Relaxed structures: amorphous SiO2/HfO2 with an oxide layer of 75% V and 25% Ag

Each slab has the added oxide between SiO2 below and HfO2 above. Learned potentials melted, quenched and relaxed it. DFT then relaxed only its middle, for up to 12 steps.

A slab (Ag2Hf24O112Si24V6), relaxed in r2SCAN:
168
Lattice="10.5 0 0 0 10.5 0 0 0 30" pbc="T T F"
O 3.106 8.949 5.349
O 0.48 10.253 5.378
O 5.95 8.423 5.5
O 4.925 0.256 5.83
O 8.492 9.428 5.937
Si 4.584 9.181 6.027
O 8.967 1.576 6.079
Si 1.683 9.349 6.072
O 7.892 6.78 6.175
Si 9.61 0.079 6.257
Si 7.364 8.308 6.345
O 0.907 7.991 6.466
O 6.48 2.259 6.593
O 8.209 4.13 6.769
O 10.202 5.732 6.888
Si 5.309 1.259 7.034
Si 8.014 2.541 7.001
Si 8.597 5.654 7.119
O 3.987 2.076 7.402
O 2.145 10.183 7.384
Si 0.682 6.831 7.544
O 4.511 8.769 7.621
O 10.131 0.107 7.814
O 2.105 6.207 7.916
O 7.072 8.589 7.928
O 5.833 0.377 8.297
Si 1.116 0.447 8.377
O 1.533 2.036 8.362
O 8.243 2.182 8.572
Si 3.064 2.583 8.6
Si 5.747 9.278 8.566
O 3.358 4.165 8.668
O 8.265 6.064 8.669
O 0.012 7.313 8.949
Si 2.675 5.5 9.235
Si 9.121 6.967 9.71
O 1.249 10.02 9.669
O 3.698 6.553 10.002
O 5.479 8.566 9.967
O 3.332 1.913 10.096
Si 8.246 1.862 10.154
O 1.512 5.182 10.299
O 8.376 8.205 10.432
O 6.733 1.402 10.486
O 9.353 0.734 10.607
Si 4.295 7.843 10.818
O 9.657 6.016 10.929
O 3.215 9.034 11.035
Si 1.626 9.204 10.996
O 8.524 3.039 11.284
O 1.079 7.703 11.266
Si 0.733 6.131 11.361
Si 3.498 1.985 11.73
Ag 7.795 5.253 11.797
Si 6.278 0.804 11.924
O 5.719 5.103 11.89
Si 7.916 8.764 11.905
O 6.644 9.742 11.887
Si 9.976 0.311 12.09
O 4.712 0.992 12.137
O 3.796 3.513 12.07
O 0.946 10.183 12.065
O 4.847 7.501 12.293
O 9.098 9.564 12.629
O 2.3 1.637 12.779
O 0.887 5.556 12.813
O 7.447 7.519 12.819
Si 8.453 2.551 12.902
O 7.196 1.532 13.036
O 9.813 1.64 13.026
V 4.789 4.526 13.121
Si 5.948 7.429 13.478
O 3.381 5.457 13.807
O 8.326 3.764 13.921
Si 1.819 5.191 14.1
O 5.704 3.608 14.189
O 1.476 3.617 14.33
O 5.949 6.04 14.323
V 1.719 1.869 14.474
O 5.724 8.616 14.528
O 0.908 0.261 14.584
V 7.164 4.82 15.03
O 1.31 6.149 15.269
O 3.045 1.758 15.427
O 8.466 5.869 15.353
O 10.046 8.277 15.452
O 3.069 8.899 15.688
V 10.433 9.908 15.791
V 4.723 9.124 15.908
O 9.019 0.16 16.094
O 0.461 2.174 16.119
O 5.053 0.259 16.17
Hf 10.195 6.476 16.345
O 6.734 4.492 16.564
O 8.631 3.183 17.149
O 0.421 4.582 17.171
O 0.962 9.797 17.192
Ag 7.389 0.677 17.271
Hf 4.121 1.802 17.295
O 4.822 8.243 17.345
V 10.256 2.904 17.427
O 4.273 3.682 17.496
Hf 2.629 8.054 17.591
O 0.781 7.23 17.835
O 5.738 1.391 18.43
O 2.931 6.208 18.35
O 9.119 6.268 18.414
O 2.66 1.435 18.608
O 10.117 1.433 18.585
Hf 7.912 4.667 18.552
O 6.177 5.687 18.833
Hf 1.015 5.425 19.017
Hf 4.258 4.921 19.119
O 2.658 9.183 19.111
Hf 1.092 10.404 19.14
O 9.999 3.872 19.358
O 2.329 4.084 19.729
O 7.601 3.225 19.893
O 7.569 8.426 19.937
O 10.344 9.195 19.968
Hf 6.102 1.81 20.341
O 4.693 3.313 20.308
Hf 9.369 7.546 20.281
Hf 9.429 2.187 20.381
Hf 6.271 7.056 20.403
Hf 2.892 2.291 20.467
O 0.489 6.252 20.697
O 7.91 0.916 20.836
O 0.935 1.264 20.781
O 7.883 5.992 20.848
O 4.474 6.139 20.792
O 4.339 0.877 20.878
O 2.6 2.129 22.488
O 6.101 2.129 22.492
O 9.601 2.13 22.491
O 2.602 7.381 22.497
O 6.101 7.377 22.495
O 9.604 7.381 22.494
O 2.604 4.854 22.687
O 6.103 4.85 22.688
O 9.604 4.854 22.692
O 2.604 10.102 22.69
O 6.104 10.1 22.686
O 9.602 10.102 22.688
Hf 0.852 0.717 22.973
Hf 4.355 0.715 22.972
Hf 7.854 0.717 22.975
Hf 0.854 5.969 22.979
Hf 4.354 5.968 22.977
Hf 7.854 5.966 22.976
Hf 2.603 3.379 24.074
Hf 6.103 3.378 24.078
Hf 9.603 3.379 24.078
Hf 2.602 8.631 24.082
Hf 6.103 8.63 24.078
Hf 9.602 8.63 24.079
O 0.853 2.084 24.445
O 4.353 2.083 24.442
O 7.854 2.083 24.449
O 7.853 7.334 24.448
O 0.856 4.524 24.502
O 4.353 4.525 24.502
O 7.852 4.524 24.503
O 0.852 7.335 24.453
O 4.355 7.334 24.45
O 0.852 9.778 24.501
O 4.354 9.776 24.502
O 7.851 9.775 24.503

A slab (Ag2Hf24O112Si24V6), relaxed in r2SCAN:
168
Lattice="10.5 0 0 0 10.5 0 0 0 30" pbc="T T F"
O 5.563 3.87 5.392
O 8.309 4.967 5.407
O 2.836 3.386 5.627
O 0.028 6.51 5.666
O 0.514 9.245 5.782
O 0.252 3.848 5.89
O 1.137 1.319 6.084
Si 7.028 4.199 6.094
Si 9.777 5.136 6.128
O 6.629 0.207 6.287
O 9.182 0.542 6.306
O 7.637 2.713 6.303
Si 4.324 3.213 6.269
O 4.456 1.588 6.397
Si 1.472 2.885 6.363
O 4.326 9.26 6.446
Si 0.607 7.782 6.496
Si 0.201 0.11 6.617
Si 5.103 0.162 6.839
Si 7.81 1.194 6.802
O 2.194 7.564 6.814
O 6.644 5.121 7.389
Si 3.623 8.075 7.385
O 4.559 6.758 7.598
O 4.365 4.037 7.691
O 9.522 5.233 7.716
O 10.154 7.907 7.819
O 1.792 2.909 7.955
Si 5.218 5.362 8.158
O 0.399 10.289 8.239
O 5.194 0.178 8.446
O 7.838 1.337 8.404
O 3.38 8.829 8.81
Si 10.381 8.952 9.052
Si 6.503 0.712 9.28
Si 9.251 4.766 9.258
Si 1.349 3.381 9.426
O 10.257 3.54 9.503
O 1.976 4.842 9.725
O 5.424 5.438 9.741
O 7.895 4.04 9.825
O 9.121 9.309 9.918
O 1.061 8.504 10.056
O 6.216 1.979 10.227
O 9.549 6.106 10.155
Si 2.675 8.526 10.212
O 6.713 9.882 10.186
O 1.655 2.321 10.61
O 3.132 7.03 10.598
Si 7.208 3.054 10.936
Si 7.922 9.19 10.964
Si 2.496 5.612 11.05
Si 5.239 5.117 11.319
O 7.781 7.62 11.343
O 3.109 9.63 11.31
O 3.713 4.694 11.616
Si 9.109 6.668 11.622
O 6.23 3.966 11.822
O 8.164 2.252 11.988
O 10.332 0.893 12.097
Si 1.07 1.948 12.073
O 1.416 5.87 12.185
O 5.57 6.403 12.236
O 8.134 10.053 12.327
O 8.797 5.276 12.456
O 10.013 7.576 12.595
Si 8.844 0.967 12.739
O 2.298 1.228 12.816
Si 2.78 10.171 12.807
O 0.463 3.241 12.879
O 3.387 7.462 13.444
O 1.564 9.297 13.446
V 9.828 4.404 13.581
Si 4.861 6.85 13.597
Hf 1.328 7.254 13.668
O 4.064 10.186 13.783
Ag 8.133 8.155 14.023
O 8.769 1.006 14.368
O 0.152 5.528 14.411
O 5.833 7.92 14.35
O 4.637 5.551 14.643
O 8.741 3.79 14.745
O 0.201 8.067 15.341
Hf 4.8 9.388 15.367
Ag 1.206 10.331 15.373
O 2.2 6.528 15.58
O 6.197 0.14 15.786
O 1.867 2.817 15.922
V 3.674 5.983 16.036
Hf 7.984 0.653 16.186
O 8.468 9.128 16.196
Hf 8.383 4.402 16.638
V 9.661 7.945 16.63
O 9.18 6.297 16.73
O 4.619 7.39 16.708
O 3.473 9.867 16.797
O 6.633 5.245 16.864
O 7.65 2.487 17.128
V 1.146 2.396 17.274
O 3.505 4.897 17.311
O 0.939 0.668 17.371
O 10.059 3.111 17.385
Hf 5.959 6.607 18.015
O 10.467 8.507 18.054
O 8.786 0.482 18.208
O 7.326 7.904 18.539
O 5.649 0.241 18.589
Hf 3.586 10.188 18.701
O 2.132 2.776 18.756
O 8.516 4.469 18.802
O 0.856 5.313 18.82
Hf 8.619 2.352 18.994
Hf 10.451 10.19 19.145
Hf 2.814 4.879 19.326
O 4.854 5.681 19.411
O 4.166 8.597 19.595
V 9.878 5.279 19.67
O 1.873 -0.001 19.821
O 10.374 1.722 19.948
O 6.915 2.079 20.106
V 5.765 0.797 20.156
O 4.033 1.218 20.201
O 9.387 6.783 20.212
Hf 7.932 8.194 20.402
O 2.689 6.391 20.535
Hf 1.784 1.952 20.633
O 9.6 9.463 20.776
O 10.029 4.204 20.93
Hf 4.485 7.089 20.874
O 6.496 9.857 20.897
O 2.804 3.691 20.962
O 6.471 7.1 21.023
O 1.145 0.495 22.586
O 4.65 0.492 22.585
O 8.148 0.496 22.586
O 1.154 5.745 22.599
O 4.653 5.744 22.599
O 8.156 5.75 22.605
O 1.149 3.218 22.79
O 4.652 3.217 22.787
O 8.152 3.222 22.794
O 1.154 8.465 22.782
O 4.652 8.463 22.783
O 8.153 8.468 22.791
Hf 2.902 4.333 23.079
Hf 6.402 4.336 23.084
Hf 9.902 4.336 23.087
Hf 2.903 9.582 23.065
Hf 6.401 9.581 23.069
Hf 9.904 9.584 23.067
Hf 1.149 1.743 24.173
Hf 4.65 1.743 24.172
Hf 8.149 1.743 24.175
Hf 1.155 6.999 24.181
Hf 4.653 6.997 24.182
Hf 8.155 7 24.187
O 6.398 0.449 24.542
O 9.897 0.449 24.542
O 2.9 0.45 24.537
O 2.9 2.891 24.603
O 6.398 2.891 24.606
O 9.9 2.89 24.608
O 2.905 5.702 24.554
O 6.403 5.702 24.559
O 9.91 5.703 24.562
O 2.903 8.147 24.602
O 6.401 8.145 24.603
O 9.907 8.146 24.601

A slab (Ag2Hf24O112Si24V6), relaxed in r2SCAN:
168
Lattice="10.5 0 0 0 10.5 0 0 0 30" pbc="T T F"
O 8.124 0.929 5.398
O 7.974 6.078 5.542
O 9.106 3.44 5.599
O 7.489 8.835 5.615
O 5.513 0.102 5.711
O 0.269 1.223 5.67
Si 9.298 1.867 6.036
Si 7.098 10.354 6.06
O 2.879 0.58 6.21
O 4.642 2.486 6.303
Si 8.251 4.642 6.321
O 5.643 7.14 6.335
Si 7.268 7.373 6.296
O 6.774 4.021 6.52
O 1.047 9.253 6.475
Si 1.318 0.357 6.591
Si 4.408 0.924 6.595
O 4.247 4.987 6.557
O 2.831 7.26 6.654
Si 5.257 3.793 6.989
Si 4.265 6.544 6.978
Si 1.547 7.996 7.381
O 7.22 0.104 7.672
O 9.171 1.807 7.656
O 9.016 5.047 7.71
O 0.276 7.023 7.664
O 8.074 7.434 7.729
O 1.049 0.831 8.127
O 4.71 0.629 8.185
Si 9.333 6.546 8.284
O 5.75 8.758 8.488
O 5.366 3.629 8.602
O 4.401 6.579 8.6
Si 6.03 10.327 8.725
Si 10.263 1.562 8.809
O 2.059 8.61 8.789
O 2.837 3.448 9.162
O 0.225 2.966 9.448
Si 5.047 7.752 9.537
Si 4.34 3.531 9.834
O 9.522 0.595 9.883
O 9.349 6.5 9.873
O 6.819 0.021 10.146
Si 1.572 3.323 10.254
Si 2.446 8.604 10.326
O 4.053 8.715 10.401
O 6.101 7.236 10.629
Si 8.355 10.34 10.707
O 4.686 2.242 10.818
O 4.393 4.842 10.834
O 2.149 7.147 10.919
O 8.835 8.804 10.948
O 1.674 9.857 10.96
O 1.324 4.67 11.122
O 1.821 2.054 11.25
Si 9.144 7.236 11.292
Si 1.37 6.113 11.866
Si 1.779 0.612 11.966
O 6.381 3.718 12.121
O 10.455 6.856 12.147
O 8.282 0.567 12.162
O 7.96 6.635 12.204
Si 6.466 7.244 12.214
Si 5.298 2.475 12.329
Si 5.103 4.753 12.308
O 3.127 0.385 12.823
O 0.478 0.462 12.95
O 5.438 6.186 12.93
O 6.493 8.644 12.988
O 4.257 3.566 13.145
O 5.766 1.245 13.19
O 2.11 6.004 13.306
V 9.394 1.026 13.464
O 9.446 2.592 13.513
O 2.168 8.811 14.132
Hf 6.394 10.206 14.18
Si 3.101 10.162 14.294
V 2.187 7.138 14.706
O 4.565 9.671 14.739
O 8.343 0.287 14.752
O 2.543 0.803 15.266
Ag 3.267 3.216 15.432
O 3.591 6.811 15.408
O 8.053 2.924 15.724
O 0.89 6.829 15.804
O 10.283 0.909 16.33
O 6.457 10.426 16.308
Hf 8.419 0.958 16.838
O 4.849 2.09 16.776
O 2.055 4.77 16.829
O 9.617 5.127 16.772
V 8.195 4.05 16.912
Ag 4.656 8.252 16.869
Hf 1.569 0.552 17.013
O 2.408 9.171 17.062
O 6.518 4.405 17.215
V 0.793 5.694 17.273
V 5.355 0.745 17.516
O 2.173 2.272 17.774
O 8.748 2.812 18.05
O 8.602 10.172 18.272
O 1.214 7.019 18.446
O 4.079 0.079 18.624
O 6.618 1.185 18.555
O 4.127 5.042 18.908
O 1.024 10.293 18.882
O 0.706 4.639 18.996
Hf 2.465 8.745 19.011
O 7.986 5.096 19.074
Hf 2.574 3.581 19.177
Hf 5.933 4.117 19.159
O 4.261 7.81 19.151
O 4.617 2.698 19.704
V 8.889 3.537 19.862
O 7.156 8.186 19.95
Hf 7.702 10.059 20.018
O 10.028 2.335 20.186
O 7.423 2.958 20.346
Hf 0.741 6.162 20.44
Hf 4.151 0.924 20.544
O 2.288 2.113 20.517
Hf 4.016 6.361 20.488
O 9.686 7.333 20.497
Hf 0.726 0.756 20.573
Hf 7.933 6.52 20.559
O 2.274 7.452 20.701
O 5.94 5.383 20.813
O 2.562 10.104 20.945
O 2.511 4.914 20.965
O 9.456 10.223 21.014
O 5.878 10.434 20.973
O 9.459 4.806 21.052
O 0.718 0.912 22.662
O 4.218 0.919 22.659
O 7.718 0.919 22.661
O 0.722 6.162 22.666
O 4.219 6.171 22.663
O 7.718 6.172 22.666
O 0.719 8.886 22.847
O 0.721 3.636 22.856
O 4.22 3.644 22.859
O 7.722 3.646 22.854
O 4.22 8.893 22.861
O 7.718 8.893 22.859
Hf 2.469 4.758 23.148
Hf 5.971 4.762 23.144
Hf 9.473 4.76 23.147
Hf 2.468 10.007 23.14
Hf 5.969 10.01 23.146
Hf 9.47 10.009 23.141
Hf 0.719 2.169 24.247
Hf 4.218 2.171 24.244
Hf 7.72 2.175 24.243
Hf 0.719 7.424 24.245
Hf 4.218 7.422 24.25
Hf 7.719 7.425 24.25
O 2.468 0.877 24.612
O 5.966 0.881 24.615
O 9.468 0.879 24.614
O 2.472 6.129 24.62
O 5.967 6.131 24.618
O 9.47 6.131 24.619
O 2.467 3.318 24.677
O 5.972 3.322 24.669
O 9.47 3.321 24.674
O 2.464 8.571 24.671
O 5.97 8.573 24.678
O 9.473 8.573 24.67

A slab (Ag2Hf24O112Si24V6), relaxed in r2SCAN:
168
Lattice="10.5 0 0 0 10.5 0 0 0 30" pbc="T T F"
O 4.651 5.591 5.439
O 7.371 4.934 5.467
O 1.428 1.684 5.714
O 9.384 2.866 5.709
O 2.756 3.813 5.675
O 6.246 7.569 5.654
O 9.777 0.232 5.979
Si 6.162 5.963 5.956
O 4.251 1.66 6.141
Si 10.389 1.69 6.282
O 6.855 2.518 6.319
Si 8.045 3.649 6.295
Si 3.29 5.213 6.258
O 2.093 6.323 6.27
O 6.211 10.37 6.28
Si 2.782 2.344 6.363
O 8.3 8.687 6.427
O 0.492 8.458 6.617
Si 6.706 8.83 6.6
Si 5.757 1.38 6.754
Si 9.676 9.382 6.862
Si 1.117 7.121 7.309
O 6.214 5.723 7.561
O 8.59 4.231 7.735
O 3.717 4.89 7.788
O 10.267 6.33 7.794
O 10.495 1.789 7.914
O 2.528 2.356 7.982
O 6.161 8.542 8.097
O 5.701 1.542 8.367
O 9.468 9.701 8.433
O 0.676 4.146 8.599
Si 9.78 4.975 8.561
Si 5.046 5.304 8.593
O 2.06 7.514 8.58
Si 1.121 2.605 8.756
O 3.81 9.184 9.174
Si 5.151 8.25 9.296
O 4.787 6.66 9.449
O 5.511 3.989 9.46
Si 5.523 2.373 9.737
Si 2.356 8.649 9.704
O 1.095 9.676 9.859
O 9.359 5.412 10.022
Si 9.952 9.73 9.986
O 1.271 2.247 10.313
O 4.168 1.927 10.505
O 5.971 8.685 10.587
O 9.417 0.592 10.765
O 6.697 1.853 10.773
O 9.387 8.423 10.808
O 2.66 8.146 11.22
O 9.003 3.347 11.381
Si 9.748 4.805 11.464
Si 1.294 2.83 11.84
O 0.795 4.382 11.8
Si 9.29 1.806 11.864
Si 3.867 1.579 12.063
O 3.4 0.037 12.188
Si 8.995 7.667 12.223
Si 6.155 8.689 12.171
Si 6.618 1.272 12.306
O 9.364 6.078 12.38
O 2.718 2.612 12.537
O 7.405 7.744 12.538
Si 3.263 8.938 12.516
O 6.558 10.197 12.52
O 0.21 1.907 12.651
O 5.234 1.863 12.923
O 4.739 8.353 12.875
O 8.09 1.584 12.955
O 9.841 8.488 13.335
O 4.749 5.284 13.747
O 2.236 8.727 13.723
V 0.673 8.407 14.499
V 4.967 4.566 15.145
O 0.683 6.984 15.2
Ag 9.143 0.97 15.347
O 6.605 3.84 15.275
O 3.75 3.293 15.388
O 0.323 9.61 15.648
O 8.148 6.089 15.784
O 9.087 3.609 16.34
V 7.742 4.641 16.363
O 5.041 5.718 16.435
O 2.534 0.986 16.517
O 7.462 10.383 16.489
O 2.845 8.69 16.584
V 2.959 2.584 16.789
O 5.59 8.376 16.891
O 1.528 3.393 17.043
Ag 9.874 6.812 17.171
O 10.331 1.157 17.409
Hf 1.181 10.173 17.481
V 4.013 8.922 17.674
V 6.848 9.621 17.763
Hf 10.147 3.037 18.001
O 7.242 5.033 18.101
Hf 5.822 6.562 18.093
O 3.991 2.636 18.184
O 7.472 7.929 18.301
O 0.595 8.362 18.282
O 5.332 10.293 18.36
O 10.356 5.02 18.582
O 3.075 10.019 18.68
O 4.175 7.63 18.918
O 8.34 2.847 19.215
O 4.515 5.089 19.163
O 7.854 10.204 19.255
O 0.838 10.488 19.533
O 0.931 2.967 19.662
Hf 4.43 3.099 20.082
Hf 7.866 4.889 20.174
O 6.298 6.605 20.229
O 8.916 6.59 20.228
Hf 0.912 8.511 20.188
Hf 0.786 4.928 20.291
O 1.956 6.685 20.327
Hf 7.797 8.216 20.328
Hf 7.852 1.347 20.437
O 5.729 1.49 20.401
Hf 4.373 10.408 20.387
Hf 3.965 6.233 20.6
O 3.135 1.571 20.666
Hf 1.023 1.372 20.838
O 2.856 4.326 20.947
O 6.168 3.964 20.966
O 9.613 8.976 21.018
O 2.694 9.236 21.044
O 6.016 9.225 20.998
O 9.585 4.233 21.086
O 9.608 1.485 21.223
O 0.877 0.125 22.611
O 4.371 0.123 22.605
O 7.88 0.127 22.603
O 0.877 5.373 22.607
O 4.374 5.374 22.607
O 7.878 5.377 22.605
O 0.875 2.852 22.801
O 4.372 2.853 22.796
O 7.874 2.855 22.798
O 0.877 8.1 22.799
O 4.373 8.102 22.803
O 7.877 8.106 22.799
Hf 2.623 3.972 23.092
Hf 6.124 3.972 23.09
Hf 9.624 3.971 23.091
Hf 2.625 9.221 23.096
Hf 6.125 9.22 23.09
Hf 9.628 9.223 23.092
Hf 0.874 1.387 24.193
Hf 4.373 1.386 24.186
Hf 7.874 1.385 24.186
Hf 0.875 6.636 24.19
Hf 4.375 6.635 24.191
Hf 7.876 6.638 24.187
O 2.626 0.098 24.565
O 6.126 0.096 24.556
O 9.625 0.097 24.562
O 2.625 2.539 24.618
O 6.122 2.536 24.612
O 9.622 2.538 24.616
O 2.624 5.347 24.562
O 6.126 5.347 24.559
O 9.625 5.348 24.559
O 2.623 7.788 24.623
O 6.125 7.788 24.616
O 9.625 7.79 24.617

A slab (Ag2Hf24O112Si24V6), relaxed in r2SCAN:
168
Lattice="10.5 0 0 0 10.5 0 0 0 30" pbc="T T F"
O 0.847 8.879 5.322
O 0.932 1.259 5.538
O 0.265 6.257 5.649
O 2.784 7.264 5.665
Si 1.23 7.497 6.093
O 1.045 3.868 6.243
Si 0.783 10.255 6.173
O 8.918 4.305 6.311
O 5.348 8.243 6.275
O 4.71 5.647 6.402
Si 4.135 7.156 6.521
Si 10.377 4.962 6.556
Si 1.398 2.364 6.667
O 9.794 10.191 6.77
O 8.168 1.87 6.893
O 2.973 2.084 6.969
O 4.761 0.127 7.059
O 6.418 3.913 7.089
O 2.071 10.156 7.192
Si 7.937 3.423 7.266
Si 5.804 9.42 7.343
O 7.31 9.97 7.274
Si 8.584 0.428 7.517
Si 3.33 0.616 7.598
Si 5.347 4.935 7.718
O 1.03 7.616 7.722
O 0.608 2.029 8.048
O 10.328 5.417 8.118
O 3.703 7.353 8.08
O 4.253 4.157 8.627
O 5.888 6.121 8.74
O 8.192 3.64 8.84
O 5.713 8.797 8.846
Si 0.256 6.779 8.887
O 9.165 0.664 9.039
Si 4.938 7.411 9.137
O 3.46 0.611 9.206
Si 0.024 1.395 9.44
O 9.93 8.047 9.571
O 0.764 0.105 10.117
O 1.189 6.249 10.121
Si 4.116 3.695 10.174
O 10.089 2.607 10.424
O 2.766 2.817 10.416
Si 8.728 3.51 10.355
Si 3.488 1.327 10.627
O 5.055 2.276 10.568
O 4.436 7.363 10.638
Si 10.479 9.217 10.635
O 9.032 4.959 10.99
O 6.881 0.392 11.05
O 7.505 2.934 11.23
O 4.476 4.812 11.235
O 1.1 8.459 11.535
O 9.211 9.673 11.499
Si 6.393 1.836 11.579
Si 1.276 6.849 11.647
Si 4.232 6.312 11.847
O 3.385 0.467 11.899
O 6.909 8.489 12.089
Si 7.711 9.891 12.061
O 2.69 6.424 12.295
Si 9.185 5.473 12.524
O 0.081 6.278 12.574
O 7.925 6.315 13.013
O 5.287 6.638 13.004
O 5.921 1.813 13.085
Si 6.731 7.384 13.269
Ag 2.253 1.275 13.434
O 7.775 0.073 13.515
O 9.255 4.178 13.537
O 4.883 3.906 14.296
V 6.391 0.752 14.559
O 6.738 8.037 14.715
O 5.036 10.366 14.698
O 1.103 2.324 14.807
O 2.509 7.029 15.016
Ag 3.968 8.565 14.955
V 9.501 4.231 15.271
O 0.434 5.145 15.461
O 6.441 2.003 15.726
V 4.633 3.557 15.81
O 8.228 5.214 15.932
O 3.577 2.15 15.977
O 9.249 2.753 16.003
V 2.034 5.877 16.067
O 9.039 8.034 16.139
O 7.468 10.28 16.077
O 3.438 4.816 16.249
V 1.813 2.146 16.307
V 7.555 8.487 16.39
O 5.963 4.179 16.934
O 6.346 6.862 16.87
Si 7.025 5.415 17.015
O 1.219 0.767 17.097
Hf 8.166 1.392 17.242
O 1.354 3.489 17.261
O 1.693 6.697 17.471
O 7.492 8.574 18.208
O 9.01 0.026 18.353
O 7.075 2.152 18.649
O 7.374 5.299 18.596
O 9.642 2.286 18.719
O 4.714 8.737 18.713
O 4.348 2.412 18.75
O 9.905 5.534 18.852
O 4.828 5.574 18.964
Hf 6.004 7.327 19.014
Hf 0.528 0.458 19.06
Hf 0.492 3.785 19.142
Hf 5.789 3.704 19.183
O 0.105 8.908 19.155
Hf 0.757 7.055 19.349
O 2.415 10.454 19.713
O 1.846 5.11 19.779
O 1.53 2.228 19.872
Hf 8.61 9.206 20.081
O 2.417 7.502 20.334
Hf 3.433 1.821 20.355
Hf 8.365 1.959 20.443
Hf 8.559 5.522 20.438
O 7.528 7.346 20.385
Hf 3.723 9.109 20.363
Hf 3.552 5.712 20.502
O 7.455 0.193 20.565
O 7.27 3.771 20.645
O 9.973 0.417 20.835
O 4.468 3.784 20.878
O 9.867 3.818 20.887
O 9.998 7.071 20.929
O 4.88 7.307 20.908
O 4.658 0.321 20.952
O 8.765 2.047 22.547
O 3.517 2.049 22.55
O 3.512 5.54 22.552
O 8.762 5.54 22.554
O 3.516 9.039 22.554
O 8.764 9.037 22.552
O 0.79 2.043 22.747
O 6.041 2.042 22.742
O 6.039 5.541 22.75
O 6.04 9.041 22.747
O 0.788 5.542 22.756
O 0.79 9.04 22.75
Hf 4.928 0.292 23.036
Hf 10.178 0.292 23.034
Hf 4.924 3.791 23.035
Hf 10.175 3.791 23.039
Hf 4.925 7.289 23.036
Hf 10.175 7.291 23.042
Hf 2.262 2.042 24.134
Hf 7.512 2.042 24.131
Hf 2.261 5.54 24.139
Hf 7.51 5.54 24.137
Hf 2.261 9.04 24.137
Hf 7.51 9.04 24.135
O 3.555 0.294 24.506
O 8.804 0.294 24.501
O 3.553 3.791 24.509
O 8.804 3.79 24.511
O 3.552 7.29 24.507
O 8.802 7.291 24.512
O 1.115 0.292 24.56
O 6.365 0.293 24.56
O 1.113 3.79 24.566
O 6.363 3.79 24.56
O 1.112 7.293 24.57
O 6.362 7.292 24.563
